Relaxed structures from a DFT study of the (413) twin boundary in β-Sn

They can include metastable forms and reference structures, such as a clean host or a free molecule. Learned potentials proposed many of the starting structures, and made any amorphous part.

One form of the boundary (Sn68), relaxed in r2SCAN:
68
Lattice="4.4552 0 0 -1.6025 14.5318 0 0 0 29.352" pbc="T T T"
Sn 3.122 8.915 0.083
Sn 3.637 1.287 0.773
Sn -0.784 13.245 0.835
Sn -0.269 5.617 1.525
Sn 1.426 3.129 1.769
Sn 0.303 9.911 2.456
Sn 1.94 7.351 2.611
Sn 0.834 14.261 3.211
Sn 2.565 11.774 3.435
Sn 0.208 1.534 4.24
Sn 3.092 4.146 4.174
Sn -0.859 8.285 4.981
Sn 0.858 5.807 5.408
Sn 1.364 10.172 5.807
Sn -0.288 12.74 5.856
Sn 1.919 2.56 6.554
Sn 3.508 0.004 6.688
Sn -0.305 4.16 8.142
Sn 2.107 6.557 8.142
Sn -0.093 8.55 8.142
Sn 2.976 11.13 8.142
Sn 3.508 0.004 9.596
Sn 1.919 2.56 9.73
Sn -0.288 12.74 10.427
Sn 1.364 10.172 10.476
Sn 0.858 5.807 10.875
Sn -0.859 8.285 11.303
Sn 0.208 1.534 12.044
Sn 3.092 4.146 12.109
Sn 2.565 11.774 12.848
Sn 0.834 14.261 13.073
Sn 1.94 7.351 13.672
Sn 0.303 9.911 13.827
Sn 1.426 3.129 14.515
Sn -0.269 5.617 14.759
Sn -0.784 13.245 15.449
Sn 3.637 1.287 15.511
Sn 3.122 8.915 16.201
Sn 1.427 11.403 16.445
Sn 2.55 4.62 17.132
Sn 0.913 7.181 17.287
Sn 2.018 0.271 17.887
Sn 0.288 2.758 18.111
Sn -0.24 10.386 18.85
Sn 2.645 12.997 18.916
Sn 3.711 6.247 19.657
Sn 1.995 8.725 20.084
Sn 3.14 1.792 20.532
Sn 1.489 4.36 20.483
Sn 0.934 11.972 21.23
Sn -0.655 14.528 21.364
Sn -0.123 3.402 22.818
Sn 2.946 5.982 22.818
Sn 0.746 7.975 22.818
Sn 3.158 10.372 22.818
Sn -0.655 14.528 24.272
Sn 0.934 11.972 24.406
Sn 3.14 1.792 25.103
Sn 1.489 4.36 25.152
Sn 1.995 8.725 25.551
Sn 3.711 6.247 25.979
Sn 2.645 12.997 26.72
Sn -0.24 10.386 26.785
Sn 0.288 2.758 27.524
Sn 2.018 0.271 27.749
Sn 0.913 7.181 28.348
Sn 2.55 4.62 28.503
Sn 1.427 11.403 29.191

One form of the boundary (Sn64), relaxed in r2SCAN:
64
Lattice="4.4552 0 0 -1.6025 14.5318 0 0 0 27.5941" pbc="T T T"
Sn 2.756 12.097 0.046
Sn 0.038 9.615 0.248
Sn 0.538 1.957 1.054
Sn 0.516 13.886 1.101
Sn 1.059 6.082 1.849
Sn 2.766 3.596 2.319
Sn 3.288 7.993 2.615
Sn 1.635 10.551 2.695
Sn 3.817 0.348 3.428
Sn -0.627 12.34 3.533
Sn 1.595 2.006 4.988
Sn -0.413 4.408 5
Sn 1.837 6.397 4.983
Sn 0.418 8.968 4.988
Sn -0.635 12.344 6.441
Sn 3.808 0.352 6.547
Sn 1.628 10.555 7.28
Sn 3.278 7.996 7.356
Sn 2.761 3.607 7.679
Sn 1.048 6.087 8.122
Sn 0.532 1.954 8.922
Sn 0.51 13.885 8.874
Sn 0.03 9.614 9.727
Sn 2.749 12.097 9.93
Sn -0.555 5.234 10.556
Sn 2.216 7.752 10.666
Sn 3.344 0.901 11.339
Sn 1.68 3.413 11.454
Sn 1.162 11.12 12.319
Sn -0.501 13.632 12.435
Sn 0.628 6.78 13.105
Sn 3.396 9.295 13.209
Sn 0.097 2.435 13.843
Sn 2.815 4.917 14.045
Sn 2.337 0.646 14.898
Sn 2.315 12.575 14.851
Sn 1.794 8.45 15.646
Sn 0.087 10.936 16.116
Sn -0.436 6.539 16.412
Sn 1.218 3.981 16.492
Sn -0.964 14.184 17.225
Sn 3.48 2.192 17.33
Sn 2.435 5.564 18.785
Sn 1.015 8.135 18.78
Sn 3.265 10.124 18.797
Sn 1.258 12.526 18.785
Sn 3.487 2.188 20.238
Sn -0.955 14.18 20.344
Sn 1.225 3.977 21.077
Sn -0.426 6.536 21.153
Sn 0.092 10.925 21.476
Sn 1.804 8.445 21.92
Sn 2.343 0.647 22.671
Sn 2.321 12.578 22.719
Sn 2.823 4.918 23.524
Sn 0.104 2.435 23.727
Sn 3.407 9.298 24.353
Sn 0.637 6.78 24.463
Sn -0.492 13.631 25.136
Sn 1.173 11.119 25.251
Sn 1.691 3.412 26.116
Sn 3.353 0.9 26.232
Sn 2.225 7.752 26.902
Sn -0.543 5.236 27.006

One form of the boundary (Sn66), relaxed in r2SCAN:
66
Lattice="4.4552 0 0 -1.6025 14.5318 0 0 0 28.7847" pbc="T T T"
Sn 2.918 11.924 0.098
Sn 0.061 9.355 0.407
Sn 0.648 1.826 0.929
Sn 0.706 13.753 1.104
Sn 1.146 6.114 1.787
Sn 2.849 3.585 2.042
Sn 1.774 10.473 2.691
Sn 3.321 7.862 2.929
Sn 4.18 0.186 3.324
Sn -0.494 12.132 3.704
Sn 1.945 1.806 4.49
Sn -0.165 4.753 4.46
Sn 0.585 9.005 5.191
Sn 2.089 6.454 5.407
Sn 3.403 0.113 6.644
Sn -0.571 12.49 6.62
Sn 0.213 2.862 6.768
Sn 3.37 8.119 7.591
Sn 1.686 10.666 7.651
Sn 2.524 3.883 8.552
Sn 1.111 6.469 8.778
Sn 0.565 14.062 9.328
Sn 0.602 2.003 9.86
Sn 0.028 9.726 10.122
Sn 2.79 12.272 10.287
Sn -0.586 5.347 11.073
Sn 2.254 7.939 11.246
Sn 3.167 0.986 11.993
Sn 1.651 3.649 12.246
Sn 1.128 11.186 12.674
Sn -0.615 13.664 12.963
Sn 0.571 6.922 13.593
Sn 3.359 9.455 13.843
Sn -0.066 2.607 14.49
Sn 2.792 5.177 14.8
Sn 2.204 12.706 15.321
Sn 2.147 0.778 15.497
Sn 1.706 8.418 16.179
Sn 0.004 10.947 16.435
Sn 1.079 4.059 17.084
Sn -0.468 6.67 17.321
Sn -1.328 14.346 17.716
Sn 3.347 2.4 18.096
Sn 3.018 9.779 18.852
Sn 0.908 12.725 18.883
Sn 2.268 5.527 19.583
Sn 0.764 8.077 19.799
Sn 3.424 2.042 21.012
Sn -0.55 14.418 21.036
Sn 2.64 11.67 21.161
Sn 1.167 3.865 22.043
Sn -0.518 6.413 21.983
Sn 0.329 10.649 22.945
Sn 1.742 8.063 23.17
Sn 2.287 0.47 23.721
Sn 2.25 12.529 24.253
Sn 2.824 4.806 24.514
Sn 0.062 2.26 24.68
Sn 3.439 9.185 25.465
Sn 0.599 6.593 25.638
Sn -0.315 13.546 26.386
Sn 1.202 10.883 26.639
Sn 1.725 3.346 27.067
Sn 3.468 0.868 27.355
Sn 2.282 7.61 27.985
Sn -0.507 5.077 28.236

One form of the boundary (Sn134), relaxed in r2SCAN:
134
Lattice="8.9104 0 0 -1.6025 14.5318 0 0 0 29.05" pbc="T T T"
Sn 2.525 9.904 0.252
Sn 7.001 9.916 0.376
Sn 4.127 7.341 0.547
Sn -0.194 7.4 0.624
Sn -1.418 14.216 1.119
Sn 2.996 14.203 1.154
Sn 0.367 11.741 1.303
Sn 4.79 11.767 1.334
Sn 5.332 4.125 1.997
Sn 0.826 4.174 2.049
Sn 6.853 1.507 2.109
Sn 2.377 1.521 2.154
Sn 5.917 8.271 2.837
Sn 1.25 8.125 3.24
Sn 3.104 5.759 3.311
Sn 7.474 5.705 3.43
Sn 3.52 10.048 3.574
Sn -0.859 10.258 3.746
Sn 1.882 12.664 3.789
Sn 6.289 12.715 3.795
Sn 8.606 2.515 4.397
Sn 4.11 2.582 4.398
Sn -0.37 14.443 4.523
Sn 4.046 14.526 4.52
Sn 1.859 4.198 5.971
Sn 6.37 4.185 5.971
Sn 4.427 6.449 5.971
Sn 0.226 6.903 5.971
Sn 6.595 8.497 5.971
Sn 1.265 10.473 5.971
Sn 5.068 10.982 5.971
Sn -0.37 14.443 7.419
Sn 4.046 14.526 7.423
Sn 8.606 2.515 7.546
Sn 4.11 2.582 7.545
Sn 6.289 12.715 8.147
Sn -0.859 10.258 8.196
Sn 1.882 12.664 8.153
Sn 3.52 10.048 8.369
Sn 7.474 5.705 8.513
Sn 3.104 5.759 8.631
Sn 1.25 8.125 8.702
Sn 5.917 8.271 9.105
Sn 2.377 1.521 9.789
Sn 6.853 1.507 9.834
Sn 5.332 4.125 9.946
Sn 0.826 4.174 9.894
Sn 0.367 11.741 10.64
Sn 4.79 11.767 10.608
Sn -1.418 14.216 10.823
Sn 2.996 14.203 10.789
Sn -0.194 7.4 11.319
Sn 4.127 7.341 11.395
Sn 7.001 9.916 11.566
Sn 2.525 9.904 11.691
Sn 8.089 3.134 12.293
Sn 3.639 3.15 12.308
Sn 6.474 5.706 12.47
Sn 1.947 5.64 12.564
Sn 1.397 1.287 13.223
Sn 5.854 1.268 13.237
Sn 5.911 13.244 13.245
Sn 1.453 13.264 13.231
Sn 5.361 8.892 13.904
Sn 0.834 8.826 13.997
Sn -0.781 11.398 14.175
Sn 3.669 11.382 14.16
Sn 4.783 4.628 14.777
Sn 0.307 4.616 14.901
Sn 7.502 7.132 15.149
Sn 3.181 7.191 15.072
Sn 8.726 0.316 15.644
Sn 4.312 0.329 15.679
Sn 6.941 2.79 15.828
Sn 2.518 2.765 15.859
Sn 1.976 10.407 16.522
Sn 6.482 10.358 16.574
Sn 0.455 13.025 16.634
Sn 4.931 13.01 16.679
Sn 1.391 6.26 17.362
Sn 6.058 6.407 17.765
Sn 4.204 8.773 17.836
Sn -0.166 8.827 17.955
Sn 3.788 4.484 18.099
Sn 1.019 1.817 18.32
Sn 5.426 1.868 18.314
Sn 8.167 4.274 18.271
Sn 3.198 11.949 18.923
Sn -1.298 12.017 18.922
Sn 3.262 0.006 19.045
Sn 7.678 0.089 19.048
Sn 2.24 3.55 20.496
Sn 6.043 4.059 20.496
Sn 0.713 6.034 20.496
Sn 7.082 7.629 20.496
Sn 2.881 8.083 20.496
Sn 0.938 10.346 20.496
Sn 5.449 10.334 20.496
Sn 3.262 0.006 21.948
Sn 7.678 0.089 21.945
Sn 3.198 11.949 22.07
Sn -1.298 12.017 22.071
Sn 1.019 1.817 22.672
Sn 5.426 1.868 22.678
Sn 8.167 4.274 22.721
Sn 3.788 4.484 22.894
Sn -0.166 8.827 23.038
Sn 6.058 6.407 23.227
Sn 4.204 8.773 23.156
Sn 1.391 6.26 23.63
Sn 4.931 13.01 24.314
Sn 6.482 10.358 24.419
Sn 0.455 13.025 24.359
Sn 1.976 10.407 24.471
Sn 2.518 2.765 25.133
Sn 6.941 2.79 25.165
Sn 4.312 0.329 25.314
Sn 8.726 0.316 25.348
Sn 7.502 7.132 25.844
Sn 3.181 7.191 25.92
Sn 0.307 4.616 26.091
Sn 4.783 4.628 26.216
Sn -0.781 11.398 26.818
Sn 3.669 11.382 26.833
Sn 0.834 8.826 26.995
Sn 5.361 8.892 27.089
Sn 5.911 13.244 27.748
Sn 1.397 1.287 27.77
Sn 5.854 1.268 27.756
Sn 1.453 13.264 27.762
Sn 1.947 5.64 28.429
Sn 6.474 5.706 28.522
Sn 8.089 3.134 28.7
Sn 3.639 3.15 28.685

The cleaved cell (Sn64), relaxed in r2SCAN:
64
Lattice="4.4552 0 0 -1.6025 14.5318 0 0 0 40.5941" pbc="T T F"
Sn 1.821 14.479 6.879
Sn -0.48 12.43 7.041
Sn 1.694 10.542 7.904
Sn 3.246 7.929 8.04
Sn 1.059 6.103 8.739
Sn 0.226 1.548 9.189
Sn 2.455 3.511 9.195
Sn 0.571 13.781 9.587
Sn 0.038 9.492 10.316
Sn 2.819 11.947 10.397
Sn 2.238 7.628 11.162
Sn -0.375 5.262 11.287
Sn 3.516 0.899 11.939
Sn 1.734 3.322 12.141
Sn 1.388 11.201 12.968
Sn -0.39 13.629 13.102
Sn -0.836 9.36 13.769
Sn 0.772 6.808 13.858
Sn 0.188 2.352 14.578
Sn 2.969 4.872 14.593
Sn 2.411 12.58 15.547
Sn 2.441 0.613 15.587
Sn 2.057 8.427 16.274
Sn 0.184 10.765 16.463
Sn -0.193 6.499 17.094
Sn 1.497 3.979 17.153
Sn -0.774 14.113 17.928
Sn 3.754 2.168 17.995
Sn -1.085 10.212 19.212
Sn 1.11 8.201 19.367
Sn 2.604 5.671 19.458
Sn 1.381 12.655 19.595
Sn 3.552 2.301 20.906
Sn -0.92 14.279 21.138
Sn 1.292 4.087 21.704
Sn -0.306 6.68 21.911
Sn 0.151 11.082 21.974
Sn 1.944 8.642 22.51
Sn 2.468 0.74 23.407
Sn 2.374 12.602 23.473
Sn 2.863 5.006 24.188
Sn 0.238 2.611 24.347
Sn 0.742 6.945 25.111
Sn 3.33 9.319 25.101
Sn -0.449 13.684 25.873
Sn 1.097 11.128 25.959
Sn 3.386 0.976 26.818
Sn 1.62 3.407 26.922
Sn 3.832 5.367 27.39
Sn 2.206 7.906 27.66
Sn 2.749 12.14 28.333
Sn 0.009 9.677 28.724
Sn 0.604 14.037 29.277
Sn 0.389 1.92 29.506
Sn 0.915 6.172 29.942
Sn 2.661 3.793 30.36
Sn 3.183 7.979 31.119
Sn -1.045 12.275 31.336
Sn 1.207 10.307 31.489
Sn 3.597 0.298 31.856
Sn 1.369 2.162 32.703
Sn 1.293 6.272 33.006
Sn 3.51 4.253 33.217
Sn -0.059 8.781 33.715

The cleaved cell (Sn64), relaxed in r2SCAN:
64
Lattice="4.4552 0 0 -1.6025 14.5318 0 0 0 40.5941" pbc="T T F"
Sn 2.452 10.682 6.977
Sn 0.178 8.982 7.914
Sn 1.73 6.464 8.168
Sn -0.428 4.526 8.548
Sn -0.75 12.331 9.091
Sn 1.063 1.987 9.166
Sn 1.662 14.502 9.391
Sn 1.52 10.558 10.2
Sn 3.146 8.045 10.423
Sn 0.766 6.023 11.129
Sn 2.691 3.723 11.16
Sn 0.278 1.709 12.117
Sn 0.555 13.918 12.066
Sn -0.027 9.588 12.873
Sn 2.728 12.057 12.948
Sn 2.153 7.73 13.725
Sn 3.814 5.247 13.831
Sn 1.581 3.327 14.464
Sn 3.185 0.786 14.614
Sn 1.105 11.092 15.395
Sn -0.627 13.517 15.574
Sn 3.351 9.244 16.162
Sn 0.674 6.818 16.305
Sn 0.121 2.419 16.982
Sn 2.834 4.872 17.137
Sn 2.286 12.528 18.024
Sn 2.321 0.611 18.079
Sn 1.866 8.503 18.717
Sn 0.058 10.913 19.335
Sn -0.405 6.564 19.468
Sn 1.24 3.983 19.606
Sn 3.507 2.212 20.434
Sn -1.043 14.143 20.379
Sn 1.057 8.092 21.816
Sn 1.284 12.469 21.815
Sn 2.505 5.54 21.881
Sn 3.323 10.094 22.052
Sn 3.504 2.042 23.35
Sn -0.444 14.434 23.467
Sn -0.289 6.535 24.149
Sn 1.318 3.958 24.202
Sn 0.345 10.866 24.641
Sn 1.947 8.359 25.164
Sn 2.572 12.649 25.623
Sn 2.49 0.598 26.154
Sn 3.011 5.01 26.588
Sn 0.251 2.533 26.809
Sn -0.745 9.424 27.396
Sn 0.821 6.824 27.588
Sn -0.499 13.483 28.33
Sn 1.527 11.246 28.44
Sn 1.81 3.482 29.247
Sn 3.499 0.924 29.289
Sn 2.491 7.777 29.929
Sn -0.436 5.182 30.321
Sn 0.287 9.596 30.901
Sn 2.753 11.886 31.213
Sn 0.544 13.87 31.475
Sn 0.467 2.114 31.663
Sn 1.413 6.372 32.522
Sn 3.576 4.467 33.294
Sn 2.66 1.54 33.546
Sn -0.503 8.442 33.55
Sn 1.72 10.391 33.617

The cleaved cell (Sn64), relaxed in r2SCAN under constraints:
64
Lattice="4.4552 0 0 -1.6025 14.5318 0 0 0 40.5941" pbc="T T F"
Sn 3.385 0.012 6.939
Sn -0.51 12.494 7.022
Sn 3.151 8.007 8.038
Sn 1.665 10.664 7.998
Sn 0.963 6.192 8.801
Sn 2.374 3.568 9.149
Sn 0.152 1.596 9.299
Sn 0.492 13.798 9.603
Sn -0.063 9.544 10.332
Sn 2.733 12.019 10.57
Sn 2.148 7.712 11.222
Sn -0.518 5.286 11.29
Sn 3.383 0.915 12.007
Sn 1.635 3.377 12.115
Sn 1.162 11.12 13.02
Sn -0.501 13.632 13.136
Sn 0.628 6.78 13.806
Sn 3.396 9.295 13.91
Sn 0.097 2.435 14.544
Sn 2.815 4.917 14.746
Sn 2.337 0.646 15.599
Sn 2.315 12.575 15.552
Sn 1.794 8.45 16.347
Sn 0.087 10.936 16.817
Sn -0.436 6.539 17.113
Sn 1.218 3.981 17.193
Sn -0.964 14.184 17.926
Sn 3.48 2.192 18.031
Sn 2.435 5.564 19.486
Sn 1.015 8.135 19.481
Sn 3.265 10.124 19.498
Sn 1.258 12.526 19.486
Sn 3.487 2.188 20.939
Sn -0.955 14.18 21.045
Sn 1.225 3.977 21.778
Sn -0.426 6.536 21.854
Sn 0.092 10.925 22.177
Sn 1.804 8.445 22.62
Sn 2.343 0.647 23.372
Sn 2.321 12.578 23.42
Sn 2.823 4.918 24.224
Sn 0.104 2.435 24.428
Sn 3.407 9.298 25.054
Sn 0.637 6.78 25.164
Sn -0.492 13.631 25.837
Sn 1.173 11.119 25.952
Sn 1.679 3.425 26.849
Sn 3.345 0.892 26.868
Sn -0.56 5.309 27.631
Sn 2.224 7.824 27.591
Sn 2.771 12.091 28.359
Sn 0.06 9.658 28.639
Sn 0.43 1.812 29.349
Sn 0.651 13.941 29.447
Sn 2.67 3.622 30.315
Sn 0.807 5.958 30.344
Sn 3.085 7.977 30.869
Sn -1.113 12.22 31.374
Sn 1.111 10.228 31.477
Sn 3.884 0.413 31.868
Sn 1.695 2.191 32.845
Sn -0.478 4.434 32.962
Sn 1.824 6.535 33.298
Sn -0.278 8.604 33.655

The cleaved cell (Sn64), relaxed in r2SCAN under constraints:
64
Lattice="4.4552 0 0 -1.6025 14.5318 0 0 0 40.5941" pbc="T T F"
Sn 0.87 0.323 6.294
Sn 1.522 10.386 6.626
Sn -0.685 12.111 7.252
Sn 3.089 1.155 7.935
Sn 3.137 3.863 8.929
Sn 1.048 8.591 8.9
Sn 0.916 5.638 9.019
Sn -0.452 12.382 10.122
Sn 3.676 0.01 10.526
Sn 3.324 8.15 10.932
Sn 1.746 10.722 11.29
Sn 2.686 3.558 11.792
Sn 1.197 6.185 11.951
Sn 0.477 1.833 12.716
Sn 0.523 13.832 12.936
Sn 0.004 9.487 13.491
Sn 2.81 12.017 13.867
Sn 3.831 5.204 14.198
Sn 2.235 7.755 14.62
Sn 3.36 0.927 15.241
Sn 1.614 3.413 15.328
Sn 1.162 11.12 16.222
Sn -0.501 13.632 16.338
Sn 0.628 6.78 17.008
Sn 3.396 9.295 17.112
Sn 0.097 2.435 17.746
Sn 2.815 4.917 17.948
Sn 2.337 0.646 18.801
Sn 2.315 12.575 18.754
Sn 1.794 8.45 19.549
Sn 0.087 10.936 20.019
Sn -0.436 6.539 20.315
Sn 1.218 3.981 20.395
Sn -0.964 14.184 21.128
Sn 3.48 2.192 21.233
Sn 2.435 5.564 22.688
Sn 1.015 8.135 22.683
Sn 3.265 10.124 22.7
Sn 1.258 12.526 22.688
Sn 3.487 2.188 24.141
Sn -0.955 14.18 24.247
Sn 1.225 3.977 24.98
Sn -0.426 6.536 25.056
Sn 0.092 10.925 25.379
Sn 1.804 8.445 25.822
Sn 2.343 0.647 26.574
Sn 2.321 12.578 26.622
Sn 2.823 4.918 27.427
Sn 0.104 2.435 27.63
Sn 3.407 9.298 28.256
Sn 0.637 6.78 28.366
Sn -0.492 13.631 29.039
Sn 1.173 11.119 29.154
Sn 3.412 0.969 30.161
Sn 1.603 3.384 30.159
Sn -0.561 5.308 30.906
Sn 2.232 7.815 30.918
Sn 2.247 11.673 31.847
Sn 0.041 13.702 32.039
Sn -0.051 9.566 32.102
Sn 0.447 1.857 32.631
Sn 2.62 3.768 33.24
Sn 0.99 6.283 33.364
Sn 3.255 7.97 34.3
